Relaxed structures from a DFT study of interstitial H near the interface of Si3N4 on the polar faces of Al0.25Ga0.75N

They can include metastable forms and reference structures, such as a clean host or a free molecule. Learned potentials proposed many of the starting structures, and made any amorphous part.

A periodic cell (Al20Ga55H22N146Si50, net moment 1 μB), relaxed in r2SCAN:
293
Lattice="11.4786 0 0 -0.4415 11.4701 0 -0.3003 -0.2072 23.7841" pbc="T T T"
H 7.302 10.303 0.035
N 10.192 1.179 0.474
N 0.052 6.624 0.529
N 9.176 4.398 0.671
N 6.987 1.967 0.76
N 3.831 2.695 0.808
N 0.752 3.503 0.831
N 6.105 5.02 0.786
N 2.127 8.892 0.839
N 10.563 9.674 0.824
N 4.292 11.091 0.763
N 1.634 0.407 0.929
N 3.111 5.795 0.927
N 8.307 7.367 0.917
N 5.245 8.032 0.929
N 7.476 10.414 1.021
Ga 8.736 2.485 1.259
Ga 10.148 7.848 1.336
Al 9.254 10.961 1.335
Ga 6.545 0.274 1.439
Ga 3.347 0.894 1.447
Al 0.399 1.664 1.355
Ga 5.689 3.172 1.4
Ga 2.582 4.088 1.447
Ga 10.954 4.86 1.401
Ga 1.799 7.037 1.377
Al 0.839 10.182 1.418
Ga 7.852 5.568 1.459
Al 4.766 6.257 1.464
Ga 3.902 9.331 1.494
Ga 6.992 8.624 1.559
N 9.231 10.934 3.244
N 0.359 1.747 3.268
N 8.783 2.514 3.262
N 10.967 4.838 3.312
N 10.106 7.838 3.293
N 0.865 10.073 3.324
N 6.526 0.204 3.377
N 3.489 0.954 3.385
N 5.66 3.316 3.354
N 2.577 4.053 3.395
N 7.828 5.546 3.376
N 4.822 6.323 3.379
N 1.741 7.107 3.369
N 3.898 9.321 3.417
N 6.949 8.61 3.461
Ga 1.682 0.442 3.929
Ga 10.096 1.242 3.946
Ga 6.997 2.013 3.947
Al 3.042 5.823 3.932
Ga 10.55 9.645 3.938
Ga 3.902 2.753 3.992
Ga 0.805 3.512 3.967
Ga 9.205 4.283 3.962
Al 6.09 5.052 3.978
Ga -0.03 6.603 3.991
Ga 8.338 7.341 3.986
Al 5.216 8.076 4.018
Al 2.139 8.853 3.997
Ga 7.459 10.433 3.98
Ga 4.343 11.143 4.039
N 1.696 0.462 5.899
N 10.1 1.23 5.9
N 6.986 1.959 5.915
N 3.896 2.753 5.934
N 0.777 3.544 5.925
N 9.255 4.303 5.912
N 6.107 5.044 5.863
N 2.998 5.844 5.855
N -0.027 6.559 5.944
N 8.337 7.362 5.92
N 5.19 8.132 5.896
N 2.167 8.853 5.899
N 10.541 9.652 5.89
N 7.422 10.459 5.93
N 4.369 11.131 5.99
Al 6.548 0.215 6.538
Ga 8.764 2.501 6.517
Ga 5.67 3.262 6.54
Ga 2.569 4.052 6.528
Al 10.986 4.804 6.526
Ga 7.876 5.56 6.502
Ga 4.775 6.322 6.519
Al 1.722 7.098 6.494
Ga 10.117 7.874 6.535
Ga 6.978 8.645 6.506
Al 3.893 9.368 6.526
Ga 9.215 10.919 6.545
Ga 3.454 0.968 6.567
Ga 0.386 1.739 6.564
Ga 0.835 10.148 6.556
N 6.536 0.222 8.443
N 10.994 4.798 8.424
N 7.827 5.561 8.439
N 1.726 7.105 8.385
N 3.922 9.337 8.418
N 3.423 1.012 8.536
N 0.421 1.705 8.541
N 8.759 2.508 8.463
N 5.631 3.293 8.5
N 2.612 4.014 8.492
N 4.827 6.325 8.48
N 10.108 7.917 8.479
N 6.946 8.632 8.452
N 0.852 10.202 8.535
N 9.215 10.921 8.5
Ga 9.2 4.319 9.028
Al 6.108 5.043 9.048
Ga -0.038 6.611 9.029
Ga 8.316 7.368 9.015
Al 5.224 8.101 9.028
Ga 10.09 1.242 9.113
Ga 6.982 2.006 9.093
Al 3.9 2.767 9.104
Ga 0.84 3.523 9.134
Ga 3.02 5.824 9.087
Ga 2.154 8.865 9.116
Ga 7.432 10.413 9.08
Ga 4.31 11.142 9.06
Al 1.721 0.464 9.177
Ga 10.563 9.699 9.19
N 6.128 5.021 10.941
N 8.344 7.394 10.928
N 5.211 8.106 10.917
N 3.906 2.78 11.012
N 9.193 4.325 10.955
N 2.962 5.856 11.036
N -0.016 6.655 10.956
N 7.437 10.419 11.043
N 4.261 11.063 11.009
N 1.703 0.474 11.123
N 10.072 1.306 11.061
N 7.039 1.99 11.07
N 0.815 3.506 11.138
N 2.181 8.819 11.09
N 10.565 9.768 11.216
Ga 10.964 4.88 11.522
Ga 4.782 6.292 11.54
Ga 6.474 0.171 11.578
Al 8.787 2.589 11.576
Ga 5.68 3.255 11.629
Ga 7.86 5.634 11.576
Ga 10.098 7.916 11.6
Ga 6.984 8.61 11.561
Al 3.928 9.282 11.606
Ga 3.5 0.989 11.687
Al 0.35 1.723 11.663
Al 1.67 7.084 11.678
Ga 2.595 4.074 11.77
Ga 9.135 11.034 11.751
Ga 0.943 10.13 11.871
H 0.228 1.527 13.243
H 3.924 1.207 13.329
N 6.074 -0.036 13.403
N 8.94 2.958 13.384
N 4.99 6.14 13.439
N 10.786 5.218 13.453
N 8.064 5.785 13.497
N 9.983 7.833 13.499
N 6.97 8.298 13.455
N 2.933 4.292 13.646
N 1.391 7.172 13.557
N 4.051 8.712 13.563
N 5.565 3.187 13.707
N 9.002 0.013 13.807
N 1.582 9.856 13.835
H -0.024 4.549 13.867
Si 9.138 4.579 13.927
H 4.26 9.652 13.94
H 6.533 3.42 13.952
Si 8.385 7.427 14
Si 5.477 7.639 14.037
Si -0.222 6.856 14.111
Si 4.538 4.685 14.178
H 0.428 2.655 14.282
Si 2.382 8.364 14.315
Si 5.5 1.329 14.354
H 9.3 10.984 14.35
Si 6.933 11.201 14.469
Si 8.802 1.732 14.555
N 0.537 3.389 14.998
N 7.204 1.398 15.095
Si 2.157 3.909 15.105
Si 0.883 10.617 15.122
N 1.502 0.818 15.41
N 10.655 10.649 15.532
N 9.186 4.331 15.596
N 3.362 2.752 15.695
N 8.449 7.869 15.716
N 4.625 0.466 15.772
N 10.059 1.841 15.774
N 5.672 7.671 15.759
N 6.57 10.184 15.775
N 4.676 4.885 15.908
N -0.395 6.802 15.865
Si 10.597 3.46 16.013
N 2.815 8.067 16.019
Si -0.14 0.809 16.142
Si 3.004 1.201 16.159
H 9.041 5.128 16.2
N 1.927 5.259 16.243
Si 7.021 8.6 16.286
H 6.468 2.156 16.714
Si 9.793 7.59 16.738
Si 5.257 10.883 16.731
Si 4.547 3.392 16.783
Si 4.372 7.942 16.77
N 1.26 10.026 16.77
Si 3.426 5.42 17.026
Si 0.473 5.748 16.995
Si -0.396 10.197 17.153
N 5.811 2.49 17.438
Si 2.487 9.16 17.445
N 4.237 9.605 17.434
N 11.052 4.206 17.459
H 6.801 6.047 17.666
N 2.584 1.399 17.81
N 10.264 8.918 17.793
N -0.195 0.301 17.869
N 9.391 6.434 17.925
N 6.878 0.143 17.991
N 3.514 4.025 18.034
N 4.05 6.704 17.965
N 7.022 8.769 18.018
H 2 0.672 18.199
H 8.799 2.121 18.347
N 0.59 6.74 18.433
Si 7.926 5.975 18.614
Si 6.026 1.442 18.834
Si 2.626 2.795 18.79
Si 7.292 10.356 18.771
Si 10.05 3.866 18.9
N 9.603 2.188 18.969
H 4.377 10.885 19.026
N 8.339 4.418 19.169
Si 10.552 6.504 19.213
N 2.12 8.816 19.184
Si 10.315 0.668 19.284
N 8.906 10.642 19.398
N 4.903 0.296 19.518
Si 10.078 9.283 19.495
Si 6.484 8.076 19.553
Si 4.234 6.154 19.656
N 1.185 3.005 19.767
Si 1.592 7.232 19.785
N 10.892 4.974 19.925
N 5.419 4.892 20.013
N 3.628 2.465 20.121
N 2.532 5.803 20.111
N 7.503 6.84 20.075
N 6.364 2.512 20.161
N 4.897 7.732 20.21
N 9.898 7.756 20.169
N 6.474 9.719 20.202
Si 7.101 4.071 20.283
N 2.154 0.289 20.367
N -0.034 9.88 20.419
Si 1.709 10.038 20.396
Si 1.066 4.617 20.467
Si 3.75 0.849 20.588
Si 4.879 3.386 20.631
Si 1.099 1.579 20.883
H -0.386 10.694 20.942
N 10.965 0.906 20.974
Si 4.768 9.253 21.002
Si 8.698 7.341 21.313
N 0.714 7.348 21.402
H 0.167 8.208 21.361
N 3.185 9.83 21.496
Si 7.255 10.072 21.772
N 8.328 0.254 22.029
N 7.355 4.306 22.019
N 8.189 8.723 22.129
N 0.754 4.802 22.176
N 9.545 6.014 22.209
N 4.126 0.932 22.259
N 4.557 3.633 22.298
H 7.549 0.794 22.433
Si 9.807 1.216 22.398
N 1.667 2.275 22.365
N 10.104 3.005 22.369
H 5.502 6.121 22.402
N 5.53 10.003 22.388
Si -0.162 6.228 22.509
Si 8.963 4.381 22.687
Si 5.793 4.736 22.828
Si 4.067 10.847 22.814
Si 3.433 2.405 22.873
Si 0.363 3.317 22.896
H 1.885 8.659 23.602
H 10.225 9.459 23.583
H 7.944 7.302 23.689
H 4.991 7.869 23.695

A periodic cell (Al20Ga55H22N146Si50, charge -1), relaxed in r2SCAN:
293
Lattice="11.4786 0 0 -0.4415 11.4701 0 -0.3003 -0.2072 23.7841" pbc="T T T"
H 7.212 10.337 0.038
N 10.203 1.187 0.484
N 0.042 6.615 0.536
N 9.172 4.39 0.675
N 6.081 5.008 0.735
N 6.99 1.969 0.793
N 3.836 2.707 0.834
N 0.75 3.507 0.836
N 2.125 8.89 0.837
N 10.562 9.67 0.817
N 4.307 11.072 0.797
N 3.098 5.796 0.942
N 8.3 7.359 0.912
N 5.242 8.031 0.905
N 1.637 0.407 0.955
N 7.464 10.417 1.014
Ga 8.744 2.484 1.234
Ga 10.137 7.844 1.318
Al 9.247 10.958 1.306
Ga 6.532 0.272 1.435
Ga 3.363 0.885 1.435
Al 0.405 1.669 1.356
Ga 5.689 3.183 1.389
Ga 2.577 4.086 1.446
Ga 10.949 4.86 1.388
Ga 7.826 5.558 1.419
Al 4.764 6.256 1.428
Ga 1.788 7.041 1.362
Al 0.839 10.177 1.407
Ga 6.985 8.624 1.534
Ga 3.901 9.32 1.495
N 8.789 2.509 3.249
N 9.226 10.931 3.228
N 0.355 1.75 3.271
N 10.962 4.84 3.303
N 10.1 7.836 3.283
N 0.858 10.069 3.32
N 6.524 0.203 3.38
N 3.488 0.951 3.384
N 5.659 3.318 3.351
N 2.573 4.051 3.397
N 7.82 5.54 3.35
N 4.823 6.323 3.358
N 1.733 7.107 3.364
N 6.945 8.607 3.445
N 3.894 9.314 3.421
Ga 1.681 0.439 3.913
Ga 10.094 1.236 3.937
Ga 6.996 2.012 3.926
Ga 9.198 4.283 3.94
Al 3.04 5.825 3.912
Ga 10.543 9.642 3.922
Ga 3.9 2.751 3.981
Ga 0.801 3.515 3.959
Al 6.085 5.054 3.964
Ga -0.036 6.604 3.982
Ga 8.329 7.335 3.963
Al 5.214 8.072 4.006
Al 2.134 8.85 3.991
Ga 7.454 10.428 3.964
Ga 4.34 11.139 4.032
N 6.103 5.045 5.849
N 2.995 5.845 5.84
N 1.688 0.459 5.887
N 10.092 1.227 5.889
N 6.984 1.96 5.898
N 3.891 2.752 5.924
N 0.77 3.545 5.914
N 9.248 4.301 5.892
N -0.035 6.559 5.934
N 8.332 7.359 5.902
N 5.188 8.129 5.886
N 2.16 8.852 5.892
N 10.531 9.65 5.875
N 7.419 10.455 5.916
N 4.365 11.129 5.982
Al 6.544 0.214 6.526
Ga 8.758 2.501 6.508
Ga 5.665 3.262 6.528
Ga 2.565 4.053 6.516
Al 10.977 4.804 6.516
Ga 7.869 5.559 6.492
Ga 4.77 6.321 6.513
Al 1.717 7.096 6.486
Ga 10.109 7.873 6.528
Ga 6.974 8.643 6.499
Al 3.889 9.365 6.519
Ga 0.826 10.144 6.546
Ga 9.208 10.915 6.539
Ga 3.448 0.965 6.558
Ga 0.38 1.738 6.553
N 6.533 0.222 8.427
N 8.754 2.509 8.448
N 10.985 4.798 8.411
N 7.821 5.56 8.425
N 1.72 7.103 8.375
N 6.941 8.63 8.441
N 3.916 9.333 8.406
N 3.416 1.007 8.517
N 0.41 1.705 8.521
N 5.626 3.292 8.483
N 2.604 4.014 8.475
N 4.823 6.323 8.47
N 10.1 7.916 8.469
N 0.84 10.193 8.516
N 9.209 10.918 8.488
Ga 9.193 4.319 9.028
Al 6.102 5.04 9.049
Ga -0.044 6.609 9.027
Ga 8.309 7.365 9.016
Al 5.217 8.099 9.028
Ga 10.08 1.239 9.109
Ga 6.975 2.005 9.089
Al 3.892 2.764 9.096
Ga 0.835 3.523 9.128
Ga 3.015 5.822 9.086
Ga 2.15 8.863 9.116
Ga 7.424 10.414 9.082
Ga 4.305 11.14 9.062
Al 1.71 0.457 9.163
Ga 10.553 9.698 9.195
N 9.186 4.328 10.948
N 6.122 5.016 10.939
N -0.023 6.654 10.948
N 8.336 7.391 10.922
N 5.205 8.105 10.911
N 10.057 1.303 11.05
N 3.894 2.778 10.988
N 2.958 5.856 11.027
N 7.427 10.42 11.037
N 4.258 11.062 10.995
N 1.671 0.458 11.078
N 7.033 1.997 11.053
N 0.808 3.505 11.122
N 2.176 8.817 11.081
N 10.55 9.763 11.211
Ga 10.959 4.878 11.53
Ga 6.463 0.179 11.588
Al 0.343 1.714 11.647
Al 8.78 2.592 11.577
Ga 5.658 3.242 11.629
Ga 7.851 5.634 11.593
Ga 4.777 6.292 11.553
Ga 10.089 7.91 11.611
Ga 6.977 8.609 11.568
Al 3.925 9.286 11.616
Ga 3.461 0.978 11.7
Al 1.664 7.082 11.682
Ga 2.596 4.07 11.773
Ga 9.118 11.036 11.774
Ga 0.937 10.126 11.878
H 0.219 1.52 13.22
H 3.638 1.126 13.261
N 6.099 0.032 13.407
N 8.948 2.96 13.379
N 10.783 5.219 13.45
N 5.002 6.144 13.442
N 8.067 5.789 13.507
N 9.982 7.833 13.502
N 6.975 8.303 13.451
N 2.929 4.324 13.636
N 1.385 7.164 13.551
N 4.052 8.719 13.56
N 5.557 3.171 13.705
N 9.009 -0.003 13.806
N 1.563 9.835 13.818
H 6.528 3.425 13.926
H -0.029 4.548 13.873
Si 9.141 4.58 13.938
Si 8.384 7.44 14.027
H 4.248 9.65 13.968
Si -0.223 6.856 14.124
Si 5.484 7.647 14.055
Si 4.534 4.692 14.195
H 0.442 2.665 14.287
Si 2.379 8.353 14.327
Si 5.607 1.366 14.435
H 9.306 10.973 14.358
Si 6.93 11.194 14.516
Si 8.834 1.728 14.555
N 0.54 3.412 14.987
N 7.257 1.418 15.122
Si 2.158 3.938 15.107
Si 0.893 10.609 15.118
N 1.501 0.817 15.344
N 10.666 10.64 15.543
N 9.2 4.327 15.602
N 4.618 0.526 15.665
N 3.35 2.799 15.683
N 8.449 7.899 15.729
N 10.094 1.839 15.757
N 5.689 7.681 15.761
N 6.535 10.233 15.831
N 4.691 4.888 15.914
N -0.401 6.799 15.874
Si 10.612 3.458 16.022
N 2.802 8.051 16.011
Si -0.111 0.805 16.136
Si 3.011 1.228 16.075
H 9.036 5.112 16.218
N 1.938 5.273 16.247
Si 7.011 8.657 16.315
Si 4.578 3.38 16.794
Si 9.788 7.596 16.764
Si 4.37 7.949 16.757
N 1.285 10.032 16.762
H 6.583 2.265 16.896
Si 5.173 11.014 16.92
Si 3.438 5.405 17.049
Si 0.49 5.756 17.006
Si -0.368 10.195 17.162
N 4.232 9.577 17.404
N 5.821 2.527 17.523
N 11.074 4.198 17.467
Si 2.513 9.176 17.472
N 2.536 1.385 17.718
H 6.814 6.03 17.707
N 10.313 8.91 17.817
N -0.154 0.312 17.864
H 4.735 0.466 17.903
N 9.401 6.427 17.949
N 3.516 4.005 18.038
N 4.054 6.703 17.957
N 7.095 8.773 18.033
N 6.964 0.148 18.078
H 2.031 0.619 18.137
N 0.61 6.738 18.447
H 8.706 2.112 18.641
Si 7.933 5.975 18.661
Si 2.708 2.713 18.756
Si 7.396 10.364 18.786
Si 5.811 1.218 18.896
Si 10.069 3.865 18.907
N 9.654 2.189 19.005
N 8.376 4.414 19.202
Si 10.577 6.488 19.231
N 2.111 8.831 19.215
Si 10.37 0.663 19.291
N 9.015 10.644 19.412
Si 10.139 9.278 19.528
Si 6.52 8.112 19.581
Si 4.29 6.254 19.672
N 3.928 2.183 19.845
Si 1.615 7.249 19.798
N 1.388 3.007 19.854
N 10.959 4.947 19.93
N 5.432 4.873 20.017
N 4.603 11.274 19.968
N 2.574 5.84 20.131
N 7.512 6.842 20.114
N 4.913 7.889 20.147
N 6.414 2.428 20.195
N 9.919 7.745 20.186
N 6.683 9.711 20.224
Si 7.123 3.982 20.271
N 2.179 0.285 20.372
Si 1.161 4.634 20.47
N -0.004 9.859 20.503
Si 1.745 10.026 20.482
Si 4.925 3.311 20.565
Si 3.823 0.678 20.658
Si 4.804 9.675 20.722
Si 1.163 1.563 20.913
N 11.018 0.919 21.009
H -0.364 10.681 21.002
Si 8.709 7.343 21.33
N 0.717 7.337 21.427
H 0.185 8.207 21.394
N 3.129 9.798 21.618
Si 7.283 10.042 21.815
N 8.39 0.241 22.033
N 7.349 4.28 22.022
N 4.491 3.604 22.222
N 0.789 4.8 22.186
N 9.556 5.99 22.214
N 8.242 8.7 22.223
H 7.572 0.81 22.279
N 4.076 0.911 22.346
N 5.555 10.061 22.345
Si 9.821 1.231 22.373
N 1.676 2.261 22.411
N 10.111 3.009 22.382
H 5.459 6.112 22.37
Si -0.154 6.211 22.494
Si 8.956 4.375 22.678
Si 5.754 4.718 22.752
Si 4.06 10.789 22.829
Si 3.428 2.382 22.898
Si 0.376 3.322 22.892
H 1.913 8.673 23.599
H 10.203 9.435 23.577
H 7.948 7.34 23.686
H 4.975 7.907 23.669

A periodic cell (Al20Ga55H22N146Si50, charge -1), relaxed in r2SCAN:
293
Lattice="11.4786 0 0 -0.4415 11.4701 0 -0.3003 -0.2072 23.7841" pbc="T T T"
H 7.236 10.352 0.02
N 10.195 1.215 0.473
N 0.027 6.645 0.553
N 9.165 4.42 0.684
N 6.989 1.996 0.784
N 3.828 2.74 0.843
N 6.08 5.044 0.759
N 2.122 8.913 0.831
N 10.558 9.694 0.81
N 4.309 11.111 0.796
N 1.634 0.431 0.942
N 0.737 3.538 0.851
N 3.092 5.821 0.945
N 8.295 7.385 0.913
N 5.235 8.059 0.9
N 7.463 10.44 1.001
Ga 8.742 2.509 1.236
Al 0.399 1.69 1.35
Ga 10.13 7.872 1.326
Al 9.245 10.982 1.299
Ga 6.537 0.298 1.433
Ga 3.356 0.915 1.436
Ga 5.687 3.206 1.391
Ga 10.939 4.888 1.403
Ga 7.825 5.585 1.436
Al 4.756 6.284 1.44
Ga 1.782 7.065 1.366
Al 0.836 10.201 1.401
Ga 2.568 4.114 1.456
Ga 6.98 8.649 1.528
Ga 3.897 9.351 1.484
N 8.788 2.519 3.247
N 9.224 10.943 3.22
N 0.353 1.759 3.266
N 10.958 4.851 3.313
N 10.097 7.849 3.284
N 0.857 10.081 3.311
N 6.527 0.214 3.374
N 3.486 0.962 3.38
N 5.659 3.327 3.35
N 2.57 4.062 3.401
N 7.82 5.552 3.359
N 4.821 6.335 3.362
N 1.73 7.118 3.364
N 6.944 8.62 3.438
N 3.893 9.327 3.41
Ga 1.68 0.45 3.912
Ga 10.093 1.244 3.936
Ga 6.996 2.021 3.929
Ga 9.195 4.289 3.945
Al 3.037 5.834 3.913
Ga 10.542 9.655 3.919
Ga 3.9 2.76 3.981
Ga 0.799 3.521 3.959
Al 6.084 5.061 3.964
Ga -0.039 6.615 3.984
Ga 8.326 7.347 3.965
Al 5.213 8.084 4.001
Al 2.133 8.861 3.985
Ga 7.455 10.439 3.961
Ga 4.341 11.15 4.026
N 6.106 5.037 5.846
N 2.996 5.838 5.835
N 1.691 0.456 5.881
N 10.095 1.222 5.887
N 6.987 1.955 5.896
N 3.894 2.747 5.92
N 0.772 3.538 5.91
N 9.248 4.293 5.892
N -0.036 6.553 5.932
N 8.332 7.354 5.898
N 5.191 8.126 5.878
N 2.162 8.848 5.883
N 10.532 9.648 5.867
N 7.423 10.452 5.91
N 4.369 11.127 5.974
Al 6.548 0.208 6.525
Ga 8.76 2.493 6.511
Ga 5.668 3.254 6.529
Ga 2.567 4.045 6.515
Al 10.978 4.792 6.512
Ga 7.871 5.552 6.491
Ga 4.773 6.313 6.502
Al 1.718 7.089 6.477
Ga 10.108 7.87 6.521
Ga 6.978 8.639 6.493
Al 3.892 9.362 6.51
Ga 0.827 10.14 6.538
Ga 9.21 10.91 6.54
Ga 3.451 0.959 6.556
Ga 0.383 1.732 6.553
N 6.541 0.203 8.424
N 8.758 2.486 8.45
N 10.987 4.767 8.402
N 7.827 5.538 8.422
N 1.723 7.078 8.36
N 6.952 8.614 8.43
N 3.925 9.318 8.392
N 3.422 0.988 8.513
N 0.418 1.685 8.519
N 5.631 3.269 8.483
N 2.61 3.988 8.471
N 4.831 6.297 8.451
N 10.101 7.899 8.456
N 0.842 10.177 8.501
N 9.212 10.898 8.489
Ga 9.198 4.295 9.031
Al 6.109 5.017 9.046
Ga -0.049 6.582 9
Ga 8.313 7.343 9.013
Al 5.229 8.073 9.001
Ga 10.089 1.218 9.109
Ga 6.981 1.984 9.093
Al 3.899 2.741 9.101
Ga 0.841 3.5 9.131
Ga 3.025 5.798 9.071
Ga 2.153 8.843 9.087
Ga 7.427 10.393 9.087
Ga 4.314 11.123 9.057
Al 1.718 0.433 9.16
Ga 10.562 9.675 9.191
N 6.132 4.979 10.934
N -0.041 6.606 10.908
N 8.34 7.353 10.917
N 5.227 8.06 10.868
N 10.074 1.266 11.05
N 3.905 2.744 10.995
N 9.191 4.285 10.95
N 2.97 5.819 11.007
N 2.184 8.779 11.034
N 7.429 10.391 11.048
N 4.272 11.036 10.989
N 1.686 0.42 11.071
N 7.043 1.964 11.059
N 0.82 3.468 11.127
N 10.564 9.724 11.203
Ga 10.965 4.84 11.527
Ga 4.788 6.264 11.543
Ga 6.463 0.154 11.599
Al 0.362 1.671 11.649
Al 8.793 2.549 11.581
Ga 5.669 3.212 11.633
Ga 7.859 5.595 11.597
Al 1.649 7.04 11.607
Ga 10.094 7.871 11.6
Ga 6.98 8.568 11.566
Al 3.942 9.241 11.555
Ga 3.467 0.942 11.71
Ga 2.609 4.044 11.778
Ga 9.138 10.993 11.759
Ga 0.964 10.079 11.882
H 0.258 1.442 13.225
H 3.633 1.083 13.273
N 6.113 0.055 13.437
N 8.983 2.897 13.384
N 5.028 6.108 13.426
N 1.343 7.099 13.435
N 6.983 8.254 13.445
N 4.101 8.696 13.425
N 10.792 5.16 13.454
N 8.078 5.722 13.516
N 9.973 7.777 13.486
N 2.955 4.277 13.644
N 5.594 3.148 13.731
N 9.045 -0.042 13.81
N 1.622 9.748 13.773
H 6.564 3.426 13.93
H -0.009 4.497 13.865
Si 9.163 4.519 13.944
H 4.224 9.621 13.866
Si 8.382 7.383 14.018
Si -0.218 6.813 14.097
Si 5.469 7.625 14.053
Si 4.554 4.677 14.203
Si 2.438 8.206 14.198
H 0.464 2.574 14.289
H 9.335 10.91 14.349
Si 5.666 1.382 14.492
Si 6.973 11.18 14.491
Si 8.894 1.686 14.581
N 0.574 3.318 14.989
Si 2.175 3.883 15.108
Si 1.004 10.453 15.14
N 7.314 1.384 15.172
N 1.608 0.673 15.411
N 10.754 10.541 15.528
N 9.23 4.235 15.607
N 3.408 2.763 15.686
N 2.945 7.667 15.675
N 8.448 7.843 15.722
N 4.694 0.508 15.799
N 10.163 1.752 15.779
N 5.667 7.692 15.763
N 6.607 10.186 15.799
N 4.707 4.878 15.926
N -0.403 6.773 15.858
Si 10.662 3.39 16.04
Si -0.035 0.695 16.125
Si 3.044 1.218 16.16
H 9.061 5.018 16.226
N 1.897 5.188 16.241
Si 7.013 8.579 16.306
Si 9.791 7.566 16.748
Si 4.23 7.96 16.659
N 1.345 9.713 16.721
Si 5.284 10.873 16.768
Si 4.528 3.415 16.855
H 6.402 2.106 16.95
Si 3.411 5.504 16.967
Si 0.49 5.751 17.002
Si -0.278 10.071 17.141
N 4.22 9.576 17.309
N 11.074 4.196 17.472
N 5.677 2.41 17.605
N 2.449 1.542 17.745
H 6.8 6.043 17.7
N 10.278 8.886 17.817
N -0.067 0.216 17.865
N 9.39 6.412 17.943
N 3.997 6.763 17.948
Si 2.583 9.728 17.906
N 6.834 0.133 18.048
N 3.495 4.11 18.049
N 7.078 8.782 18.021
H 1.8 0.858 18.113
H 8.818 2.101 18.391
H 2.599 11.055 18.448
N 0.604 6.749 18.456
Si 7.919 5.984 18.655
Si 7.364 10.371 18.745
Si 2.657 2.85 18.788
N 9.681 2.182 18.927
Si 10.066 3.881 18.903
Si 5.903 1.301 19.025
Si 10.398 0.661 19.249
N 8.35 4.415 19.204
Si 10.56 6.513 19.223
N 2.099 8.879 19.382
N 8.977 10.68 19.363
Si 10.105 9.3 19.512
Si 4.242 6.3 19.637
Si 6.487 8.137 19.572
Si 1.591 7.28 19.821
N 4.988 -0.043 19.865
N 3.812 2.327 19.944
N 1.305 3.073 19.862
N 10.911 4.981 19.944
N 5.421 4.926 20.021
N 7.489 6.87 20.104
N 4.881 7.947 20.141
N 2.549 5.877 20.167
N 9.896 7.769 20.178
N 6.637 9.764 20.19
N 6.388 2.491 20.255
Si 7.099 4.056 20.299
N 2.131 0.347 20.456
Si 1.113 4.691 20.491
N -0.072 9.909 20.539
Si 4.882 3.398 20.607
Si 1.684 10.093 20.583
Si 3.769 0.784 20.667
Si 4.783 9.748 20.704
Si 1.124 1.638 20.931
N 10.982 0.975 20.992
H -0.452 10.734 21.018
Si 8.685 7.382 21.322
H 0.136 8.242 21.398
N 0.681 7.38 21.451
N 3.141 9.908 21.632
Si 7.27 10.107 21.778
N 8.372 0.298 22.014
N 7.337 4.337 22.041
N 0.754 4.854 22.206
N 9.528 6.043 22.233
N 8.211 8.757 22.186
H 7.563 0.843 22.336
N 4.092 0.992 22.346
N 4.484 3.686 22.264
N 5.549 10.176 22.296
Si 9.805 1.278 22.358
N 1.659 2.33 22.423
N 10.097 3.055 22.387
H 5.471 6.175 22.396
Si -0.185 6.261 22.515
Si 8.945 4.42 22.691
Si 5.752 4.779 22.784
Si 4.066 10.875 22.835
Si 3.415 2.448 22.907
Si 0.358 3.375 22.912
H 1.905 8.685 23.593
H 10.203 9.458 23.569
H 7.943 7.338 23.685
H 4.962 7.911 23.663
